Relaxed structures from a DFT study of Ti on Ga's site at the threading edge (a-type) dislocation in GaN (P63mc)

They can include metastable forms and reference structures, such as a clean host or a free molecule. Learned potentials proposed many of the starting structures, and made any amorphous part.

The defect in the dipole's cell (Ga339N340Ti, net moment 1 μB), relaxed in r2SCAN:
680
Lattice="27.1054 0 -0.0001 1.511 27.6512 -0.0001 0 0 10.3674" pbc="T T T"
Ga 16.192 1.608 -0.001
Ga 19.524 1.553 0
Ga 22.867 1.609 -0.001
Ga 12.822 1.766 0
Ga 26.253 1.759 0
Ga 2.558 1.938 0
Ga 9.428 1.945 0
Ga 4.123 4.737 0.001
Ga 7.868 4.752 0.001
Ga 17.973 9.808 0.002
Ga 21.073 9.775 0.002
Ga 14.91 9.943 0.001
Ga 24.164 9.855 0.002
Ga 27.194 10.05 0.001
Ga 11.895 10.128 0.001
Ga 19.517 12.546 0.003
Ga 22.577 12.57 0.003
Ga 16.494 12.693 0.001
Ga 25.586 12.77 0
Ga 13.499 12.893 0
Ga 1.442 13.06 -0.001
Ga 10.525 13.122 0
Ga 4.45 13.267 -0.001
Ga 7.513 13.285 0
Ga 21.035 15.261 0.001
Ga 18.05 15.423 0
Ga 24.015 15.473 0
Ga 15.074 15.66 0
Ga 26.977 15.771 0.001
Ga 12.077 15.86 0.002
Ga 2.892 15.975 0.002
Ga 9.044 16.013 0.003
Ga 5.966 16.055 0.002
Ga 16.724 18.41 0.003
Ga 25.325 18.481 0.004
Ga 13.695 18.601 0.003
Ga 1.268 18.685 0.004
Ga 10.619 18.745 0.003
Ga 4.375 18.796 0.003
Ga 7.503 18.815 0.003
Ga 23.214 21.137 0.001
Ga 15.563 21.281 -0.001
Ga 26.502 21.335 -0.001
Ga 12.332 21.445 0
Ga 2.654 21.489 0
Ga 9.114 21.54 0
Ga 5.89 21.557 0
Ga 21.085 23.714 0.006
Ga 17.5 23.898 0.005
Ga 24.564 23.921 0.003
Ga 14.136 24.074 0.001
Ga 27.955 24.104 0
Ga 4.199 24.244 -0.001
Ga 10.805 24.226 -0.001
Ga 7.506 24.284 0
Ga 19.351 26.485 0.002
Ga 22.734 26.505 -0.001
Ga 15.94 26.66 0.003
Ga 26.149 26.672 0.002
Ga 2.447 26.846 0.001
Ga 12.554 26.837 0.001
Ga 5.837 26.995 -0.001
Ga 9.177 26.992 -0.001
N 17.977 9.816 1.947
N 21.077 9.782 1.946
N 24.169 9.864 1.945
N 14.906 9.953 1.948
N 11.877 10.142 1.946
N 27.21 10.059 1.944
N 3.035 10.379 1.924
N 8.942 10.417 1.925
N 5.988 10.65 1.901
N 19.524 12.563 1.938
N 22.57 12.588 1.937
N 16.502 12.705 1.942
N 25.578 12.782 1.94
N 13.506 12.911 1.945
N 1.434 13.071 1.938
N 10.531 13.133 1.939
N 4.436 13.294 1.93
N 7.525 13.314 1.931
N 21.033 15.302 1.921
N 18.045 15.431 1.933
N 24.016 15.483 1.932
N 15.076 15.676 1.944
N 26.97 15.786 1.941
N 12.083 15.876 1.944
N 2.883 15.992 1.94
N 9.054 16.03 1.942
N 5.967 16.069 1.941
N 19.569 18.121 1.914
N 22.476 18.147 1.913
N 16.675 18.42 1.939
N 25.361 18.501 1.939
N 13.675 18.615 1.945
N 1.283 18.696 1.944
N 4.38 18.802 1.946
N 7.506 18.82 1.947
N 10.616 18.755 1.947
N 18.519 21.112 1.906
N 23.468 21.181 1.931
N 15.47 21.292 1.95
N 26.582 21.344 1.949
N 19.524 1.529 1.965
N 16.197 1.581 1.966
N 22.868 1.585 1.965
N 12.82 1.743 1.965
N 26.257 1.734 1.964
N 2.564 1.914 1.967
N 9.423 1.924 1.968
N 5.997 2.088 1.974
N 17.883 4.277 1.96
N 21.166 4.266 1.96
N 24.477 4.342 1.961
N 14.589 4.368 1.962
N 0.734 4.5 1.964
N 11.244 4.533 1.965
N 4.17 4.71 1.972
N 7.82 4.726 1.973
N 19.524 7.01 1.954
N 22.734 7.034 1.954
N 16.324 7.073 1.955
N 25.957 7.15 1.955
N 13.122 7.21 1.956
N 2.094 7.365 1.953
N 9.893 7.411 1.954
N 5.211 7.797 1.952
N 6.78 7.806 1.953
N 12.304 21.445 1.952
N 2.679 21.485 1.952
N 9.108 21.537 1.953
N 5.896 21.552 1.953
N 21.162 23.676 1.98
N 17.458 23.867 1.964
N 24.596 23.912 1.966
N 14.117 24.06 1.961
N 27.968 24.086 1.96
N 4.202 24.226 1.96
N 10.801 24.211 1.96
N 7.505 24.27 1.96
N 19.36 26.442 1.974
N 22.742 26.485 1.97
N 15.94 26.633 1.967
N 26.155 26.647 1.965
N 2.449 26.819 1.964
N 12.553 26.814 1.965
N 5.833 26.97 1.966
N 9.18 26.969 1.967
Ga 19.89 19.948 2.501
Ga 22.13 19.974 2.498
Ti 19.229 22.908 2.481
Ga 17.854 0.664 2.592
Ga 21.206 0.687 2.593
Ga 14.474 0.823 2.594
Ga 24.594 0.833 2.593
Ga 0.893 1.005 2.594
Ga 11.086 1.002 2.594
Ga 4.31 1.173 2.591
Ga 7.682 1.173 2.591
Ga 16.22 3.433 2.592
Ga 19.522 3.38 2.592
Ga 22.836 3.431 2.592
Ga 12.883 3.585 2.592
Ga 26.19 3.571 2.593
Ga 2.486 3.754 2.597
Ga 9.5 3.768 2.597
Ga 5.997 3.967 2.597
Ga 17.909 6.122 2.593
Ga 21.136 6.109 2.593
Ga 14.687 6.214 2.592
Ga 24.376 6.182 2.592
Ga 0.53 6.337 2.591
Ga 11.45 6.375 2.591
Ga 3.819 6.534 2.592
Ga 8.175 6.552 2.594
Ga 19.519 8.849 2.595
Ga 16.402 8.915 2.596
Ga 22.649 8.872 2.595
Ga 25.757 8.986 2.596
Ga 13.324 9.055 2.596
Ga 1.699 9.19 2.597
Ga 10.29 9.244 2.597
Ga 4.61 9.554 2.59
Ga 7.377 9.569 2.59
Ga 17.978 11.649 2.595
Ga 21.056 11.611 2.594
Ga 24.129 11.695 2.594
Ga 14.944 11.797 2.594
Ga 27.149 11.901 2.593
Ga 11.943 11.993 2.593
Ga 3.005 12.2 2.592
Ga 8.971 12.238 2.592
Ga 5.986 12.406 2.592
Ga 19.51 14.38 2.592
Ga 22.571 14.404 2.591
Ga 16.497 14.537 2.592
Ga 25.577 14.614 2.591
Ga 13.518 14.759 2.592
Ga 1.434 14.901 2.592
Ga 10.525 14.965 2.593
Ga 4.444 15.098 2.594
Ga 7.504 15.118 2.594
Ga 21.032 17.098 2.578
Ga 18.053 17.249 2.587
Ga 24.005 17.301 2.587
Ga 15.116 17.519 2.592
Ga 26.934 17.622 2.592
Ga 12.107 17.714 2.593
Ga 2.858 17.814 2.594
Ga 5.949 17.89 2.593
Ga 9.047 17.853 2.593
Ga 16.946 20.235 2.592
Ga 25.082 20.316 2.586
Ga 13.842 20.447 2.587
Ga 28.223 20.519 2.587
Ga 4.306 20.628 2.59
Ga 7.5 20.649 2.59
Ga 10.684 20.585 2.59
Ga 22.955 22.955 2.588
Ga 15.736 23.114 2.589
Ga 26.336 23.161 2.586
Ga 2.568 23.313 2.588
Ga 12.422 23.277 2.588
Ga 5.865 23.385 2.59
Ga 9.14 23.371 2.59
Ga 21.076 25.564 2.591
Ga 17.593 25.702 2.593
Ga 24.493 25.742 2.591
Ga 14.203 25.892 2.591
Ga 27.895 25.917 2.591
Ga 4.171 26.065 2.591
Ga 7.507 26.112 2.59
Ga 10.836 26.052 2.591
N 17.913 6.126 4.546
N 21.129 6.115 4.546
N 14.711 6.214 4.545
N 24.35 6.186 4.545
N 0.448 6.327 4.541
N 11.534 6.362 4.542
N 3.561 6.492 4.522
N 8.438 6.509 4.522
N 19.516 8.843 4.539
N 16.403 8.905 4.539
N 22.643 8.865 4.538
N 13.341 9.039 4.538
N 25.741 8.973 4.536
N 1.661 9.17 4.532
N 10.332 9.22 4.534
N 4.538 9.539 4.502
N 7.452 9.554 4.503
N 17.967 11.632 4.534
N 21.055 11.597 4.533
N 24.138 11.678 4.532
N 14.937 11.78 4.536
N 27.155 11.885 4.533
N 11.94 11.974 4.537
N 3.001 12.194 4.524
N 8.976 12.232 4.525
N 5.987 12.371 4.512
N 19.498 14.351 4.523
N 22.585 14.375 4.522
N 16.491 14.525 4.531
N 25.586 14.602 4.529
N 13.513 14.742 4.537
N 1.441 14.891 4.531
N 10.519 14.954 4.534
N 4.45 15.082 4.529
N 7.497 15.102 4.529
N 21.035 17.018 4.494
N 18.079 17.244 4.516
N 23.986 17.295 4.516
N 15.141 17.512 4.538
N 26.918 17.613 4.535
N 12.114 17.704 4.539
N 2.854 17.806 4.537
N 9.045 17.845 4.538
N 5.946 17.884 4.537
N 20.238 19.859 4.546
N 21.807 19.876 4.538
N 17.125 20.246 4.548
N 24.935 20.307 4.543
N 13.897 20.446 4.547
N 28.178 20.521 4.546
N 4.292 20.633 4.545
N 10.698 20.587 4.546
N 7.499 20.653 4.546
N 17.85 0.695 4.559
N 21.203 0.704 4.56
N 14.474 0.848 4.557
N 24.591 0.857 4.557
N 0.891 1.032 4.558
N 11.087 1.026 4.558
N 4.315 1.206 4.562
N 7.677 1.204 4.562
N 19.522 3.396 4.553
N 22.833 3.447 4.553
N 16.22 3.451 4.553
N 12.891 3.6 4.554
N 26.181 3.589 4.553
N 2.472 3.768 4.561
N 9.514 3.779 4.561
N 5.997 4.027 4.574
N 19.215 22.942 4.563
N 22.878 22.964 4.566
N 15.778 23.127 4.561
N 26.307 23.173 4.556
N 2.559 23.331 4.552
N 12.435 23.29 4.554
N 5.863 23.4 4.551
N 9.143 23.385 4.552
N 21.046 25.585 4.569
N 17.605 25.738 4.56
N 24.478 25.761 4.559
N 14.207 25.916 4.556
N 27.889 25.942 4.556
N 4.173 26.092 4.556
N 7.506 26.133 4.555
N 10.833 26.076 4.557
Ga 4.884 7.715 5.086
Ga 7.11 7.729 5.088
Ga 16.192 1.609 5.183
Ga 19.524 1.553 5.183
Ga 22.866 1.608 5.184
Ga 12.822 1.766 5.184
Ga 26.253 1.759 5.184
Ga 2.558 1.937 5.184
Ga 9.428 1.945 5.183
Ga 5.997 2.122 5.181
Ga 17.884 4.291 5.182
Ga 21.164 4.282 5.182
Ga 14.594 4.383 5.18
Ga 24.469 4.358 5.181
Ga 0.713 4.513 5.178
Ga 11.265 4.543 5.178
Ga 4.123 4.737 5.185
Ga 7.868 4.752 5.185
Ga 19.523 7.014 5.183
Ga 22.72 7.038 5.182
Ga 16.335 7.074 5.182
Ga 13.168 7.208 5.179
Ga 25.912 7.151 5.18
Ga 1.946 7.356 5.18
Ga 10.043 7.399 5.18
Ga 17.973 9.808 5.185
Ga 21.073 9.776 5.185
Ga 14.91 9.943 5.185
Ga 24.164 9.855 5.186
Ga 27.194 10.05 5.185
Ga 11.895 10.128 5.185
Ga 3.012 10.377 5.179
Ga 8.968 10.414 5.18
Ga 5.989 10.575 5.168
Ga 19.517 12.546 5.186
Ga 22.577 12.57 5.186
Ga 16.494 12.693 5.185
Ga 25.586 12.77 5.184
Ga 13.499 12.894 5.184
Ga 1.442 13.06 5.183
Ga 10.525 13.122 5.184
Ga 4.45 13.267 5.183
Ga 7.513 13.285 5.183
Ga 21.035 15.261 5.184
Ga 18.049 15.423 5.184
Ga 24.015 15.473 5.184
Ga 15.075 15.661 5.185
Ga 26.977 15.771 5.184
Ga 12.077 15.861 5.186
Ga 2.892 15.975 5.186
Ga 9.044 16.013 5.187
Ga 5.966 16.055 5.186
Ga 19.642 18.095 5.182
Ga 22.41 18.119 5.181
Ga 16.728 18.413 5.188
Ga 25.324 18.482 5.188
Ga 13.696 18.603 5.187
Ga 1.267 18.685 5.187
Ga 10.62 18.745 5.187
Ga 4.374 18.796 5.186
Ga 7.504 18.815 5.186
Ga 18.849 21.125 5.184
Ga 23.211 21.14 5.181
Ga 15.569 21.285 5.182
Ga 26.5 21.335 5.182
Ga 12.335 21.445 5.184
Ga 2.654 21.489 5.183
Ga 9.115 21.541 5.184
Ga 5.89 21.557 5.184
Ga 21.039 23.701 5.191
Ga 17.537 23.891 5.185
Ga 24.556 23.919 5.189
Ga 14.142 24.074 5.185
Ga 27.954 24.103 5.184
Ga 4.199 24.244 5.183
Ga 10.807 24.226 5.184
Ga 7.506 24.284 5.183
Ga 19.351 26.489 5.181
Ga 22.731 26.5 5.185
Ga 15.941 26.658 5.185
Ga 26.148 26.671 5.186
Ga 2.447 26.845 5.184
Ga 12.554 26.836 5.184
Ga 5.837 26.994 5.183
Ga 9.177 26.991 5.183
N 19.524 1.531 7.148
N 16.195 1.585 7.15
N 22.863 1.579 7.149
N 12.82 1.744 7.149
N 26.255 1.731 7.148
N 17.883 4.278 7.144
N 21.166 4.266 7.144
N 24.476 4.339 7.145
N 14.588 4.369 7.145
N 0.733 4.499 7.147
N 11.244 4.533 7.148
N 19.525 7.01 7.138
N 22.734 7.033 7.138
N 16.323 7.073 7.139
N 25.956 7.149 7.138
N 13.121 7.21 7.14
N 2.094 7.364 7.136
N 9.893 7.411 7.138
N 5.211 7.797 7.135
N 6.78 7.806 7.136
N 17.976 9.816 7.131
N 21.077 9.781 7.13
N 24.169 9.863 7.129
N 14.905 9.953 7.132
N 11.877 10.143 7.13
N 27.21 10.058 7.127
N 3.035 10.379 7.108
N 8.942 10.417 7.109
N 5.988 10.65 7.085
N 19.524 12.562 7.121
N 22.571 12.586 7.121
N 16.501 12.704 7.126
N 25.579 12.78 7.123
N 13.507 12.913 7.129
N 1.434 13.07 7.121
N 10.531 13.134 7.123
N 4.436 13.295 7.114
N 7.525 13.314 7.114
N 21.034 15.297 7.105
N 18.044 15.429 7.117
N 24.019 15.478 7.116
N 15.079 15.682 7.128
N 26.971 15.786 7.125
N 12.084 15.878 7.128
N 2.884 15.992 7.124
N 9.055 16.031 7.125
N 5.967 16.069 7.125
N 19.568 18.11 7.095
N 22.483 18.132 7.093
N 16.687 18.435 7.124
N 25.362 18.501 7.123
N 13.679 18.619 7.129
N 1.283 18.697 7.127
N 4.381 18.802 7.13
N 7.507 18.821 7.131
N 10.619 18.756 7.13
N 18.582 21.156 7.122
N 23.465 21.176 7.111
N 15.483 21.297 7.131
N 26.58 21.343 7.132
N 12.31 21.446 7.136
N 2.678 21.485 7.136
N 9.111 21.537 7.137
N 5.897 21.552 7.137
N 14.132 24.061 7.146
N 27.961 24.084 7.144
N 4.2 24.225 7.144
N 10.806 24.21 7.145
N 7.507 24.269 7.144
N 15.941 26.634 7.15
N 26.148 26.642 7.149
N 2.447 26.817 7.148
N 12.554 26.813 7.148
N 2.563 1.913 7.151
N 9.423 1.924 7.151
N 5.997 2.088 7.158
N 4.17 4.709 7.156
N 7.82 4.726 7.157
N 21.037 23.64 7.172
N 17.513 23.882 7.16
N 24.568 23.905 7.152
N 19.354 26.458 7.154
N 22.723 26.465 7.155
N 5.833 26.969 7.15
N 9.181 26.968 7.15
Ga 19.911 19.935 7.675
Ga 22.138 19.957 7.678
Ga 17.854 0.67 7.776
Ga 21.198 0.677 7.775
Ga 14.474 0.824 7.776
Ga 24.591 0.829 7.776
Ga 0.892 1.004 7.777
Ga 11.086 1.002 7.777
Ga 4.31 1.172 7.775
Ga 7.682 1.172 7.775
Ga 16.219 3.435 7.776
Ga 19.523 3.38 7.776
Ga 22.834 3.427 7.776
Ga 12.883 3.586 7.776
Ga 26.189 3.569 7.776
Ga 2.485 3.754 7.78
Ga 9.5 3.768 7.78
Ga 5.997 3.967 7.781
Ga 17.909 6.122 7.776
Ga 21.136 6.109 7.776
Ga 14.687 6.214 7.776
Ga 24.375 6.18 7.776
Ga 0.53 6.336 7.775
Ga 11.45 6.375 7.775
Ga 3.819 6.533 7.776
Ga 8.175 6.552 7.777
Ga 19.519 8.849 7.779
Ga 16.401 8.915 7.779
Ga 22.649 8.871 7.779
Ga 25.757 8.985 7.78
Ga 13.323 9.055 7.78
Ga 1.7 9.19 7.781
Ga 10.291 9.244 7.781
Ga 4.61 9.554 7.774
Ga 7.377 9.569 7.773
Ga 17.978 11.649 7.778
Ga 21.056 11.61 7.778
Ga 24.13 11.694 7.778
Ga 14.943 11.797 7.778
Ga 27.15 11.9 7.776
Ga 11.944 11.995 7.777
Ga 3.005 12.199 7.776
Ga 8.971 12.239 7.776
Ga 5.986 12.406 7.776
Ga 19.509 14.379 7.775
Ga 22.572 14.402 7.775
Ga 16.496 14.537 7.776
Ga 25.579 14.611 7.775
Ga 13.52 14.762 7.776
Ga 1.435 14.901 7.776
Ga 10.526 14.966 7.777
Ga 4.444 15.099 7.778
Ga 7.504 15.118 7.778
Ga 21.033 17.093 7.76
Ga 18.053 17.247 7.772
Ga 24.01 17.295 7.771
Ga 15.124 17.528 7.775
Ga 26.935 17.621 7.776
Ga 12.11 17.715 7.776
Ga 2.859 17.814 7.777
Ga 5.949 17.89 7.777
Ga 9.049 17.854 7.777
Ga 16.972 20.259 7.764
Ga 25.081 20.316 7.77
Ga 13.852 20.45 7.77
Ga 28.222 20.52 7.771
Ga 4.306 20.629 7.773
Ga 7.501 20.65 7.774
Ga 10.687 20.586 7.773
Ga 19.161 22.913 7.79
Ga 22.918 22.934 7.771
Ga 15.757 23.116 7.766
Ga 26.325 23.159 7.768
Ga 2.565 23.313 7.772
Ga 12.43 23.277 7.771
Ga 5.865 23.385 7.773
Ga 9.143 23.371 7.773
Ga 21.039 25.548 7.771
Ga 17.6 25.717 7.775
Ga 24.481 25.735 7.775
Ga 14.205 25.894 7.776
Ga 27.891 25.915 7.775
Ga 4.17 26.064 7.774
Ga 7.507 26.112 7.774
Ga 10.837 26.051 7.774
N 17.851 0.691 9.745
N 21.203 0.705 9.741
N 14.473 0.848 9.741
N 24.591 0.858 9.74
N 0.891 1.032 9.741
N 11.087 1.026 9.742
N 4.315 1.206 9.746
N 7.677 1.204 9.746
N 19.522 3.396 9.737
N 22.833 3.447 9.736
N 16.22 3.45 9.737
N 12.891 3.6 9.738
N 26.181 3.589 9.737
N 2.472 3.768 9.744
N 9.514 3.779 9.745
N 17.913 6.126 9.73
N 21.129 6.115 9.73
N 14.711 6.214 9.729
N 24.35 6.186 9.728
N 0.449 6.327 9.725
N 11.534 6.362 9.726
N 3.561 6.492 9.705
N 8.437 6.509 9.706
N 19.516 8.843 9.723
N 16.403 8.905 9.723
N 22.643 8.865 9.722
N 13.341 9.039 9.722
N 25.741 8.973 9.72
N 1.661 9.17 9.716
N 10.332 9.22 9.717
N 4.538 9.539 9.686
N 7.452 9.554 9.686
N 17.967 11.631 9.717
N 21.055 11.597 9.717
N 24.138 11.677 9.716
N 14.937 11.78 9.72
N 27.155 11.885 9.717
N 11.94 11.974 9.72
N 3.001 12.194 9.707
N 8.976 12.232 9.708
N 5.987 12.37 9.696
N 19.498 14.351 9.707
N 22.586 14.374 9.706
N 16.491 14.525 9.715
N 25.586 14.601 9.713
N 13.512 14.741 9.72
N 1.441 14.891 9.715
N 10.519 14.954 9.718
N 4.45 15.082 9.712
N 7.497 15.101 9.713
N 21.036 17.018 9.678
N 18.08 17.245 9.702
N 23.987 17.294 9.701
N 15.14 17.511 9.72
N 26.919 17.613 9.718
N 12.113 17.703 9.723
N 2.854 17.806 9.72
N 9.044 17.845 9.722
N 5.946 17.884 9.721
N 20.243 19.857 9.726
N 21.813 19.876 9.727
N 17.112 20.241 9.718
N 24.936 20.308 9.727
N 13.894 20.445 9.73
N 28.178 20.521 9.729
N 4.292 20.633 9.729
N 10.697 20.586 9.73
N 7.499 20.653 9.729
N 22.883 22.961 9.739
N 15.77 23.122 9.735
N 26.308 23.172 9.736
N 2.559 23.33 9.735
N 12.433 23.29 9.736
N 5.863 23.4 9.735
N 9.142 23.384 9.735
N 21.046 25.585 9.748
N 17.605 25.739 9.744
N 24.479 25.761 9.742
N 14.207 25.916 9.741
N 27.889 25.942 9.739
N 4.173 26.092 9.74
N 7.506 26.134 9.739
N 10.833 26.076 9.741
N 5.997 4.027 9.757
N 19.213 22.937 9.789
Ga 4.884 7.715 10.27
Ga 7.11 7.729 10.271
Ga 5.997 2.122 10.364
Ga 17.884 4.291 10.366
Ga 21.164 4.282 10.366
Ga 14.595 4.382 10.364
Ga 24.469 4.359 10.364
Ga 0.714 4.513 10.362
Ga 11.265 4.543 10.362
Ga 19.523 7.014 10.366
Ga 22.72 7.038 10.366
Ga 16.335 7.074 10.365
Ga 13.168 7.207 10.363
Ga 25.912 7.151 10.364
Ga 1.946 7.356 10.364
Ga 10.043 7.399 10.364
Ga 3.012 10.377 10.363
Ga 8.968 10.414 10.363
Ga 5.989 10.574 10.352
Ga 19.644 18.096 10.366
Ga 22.412 18.119 10.366
Ga 18.826 21.088 10.352
